Relaxed crystal structures

CsNaHfTe3 (C2/c), relaxed in r2SCAN+rVV10:
{"group": "C2/c", "cell": {"a": 7.936, "b": 15.412, "c": 7.666, "beta": 101.93}, "sites": [["Cs", "4e", 0, 0.246, 0.25], ["Na", "4e", 0, 0.9223, 0.25], ["Hf", "4e", 0, 0.5528, 0.25], ["Te", "4e", 0, 0.7266, 0.25], ["Te", "8f", 0.2353, 0.4596, 0.5052]]}

Cs2HfTe3 (C2/c), relaxed in r2SCAN+rVV10:
{"group": "C2/c", "cell": {"a": 13.544, "b": 10.176, "c": 7.625, "beta": 91.17}, "sites": [["Cs", "8f", 0.1505, 0.6694, 0.2372], ["Hf", "4e", 0, 0.0805, 0.25], ["Te", "4e", 0, 0.3442, 0.25], ["Te", "8f", 0.1436, 0.007, -0.0006]]}

Cs2HfTe6 (R32), relaxed in r2SCAN+rVV10:
{"group": "R32", "cell": {"a": 8.833, "c": 18.224}, "sites": [["Hf", "3a", 0, 0, 0], ["Cs", "6c", 0, 0, 0.2453], ["Te", "18f", 0.2377, -0.0838, 0.0682]]}
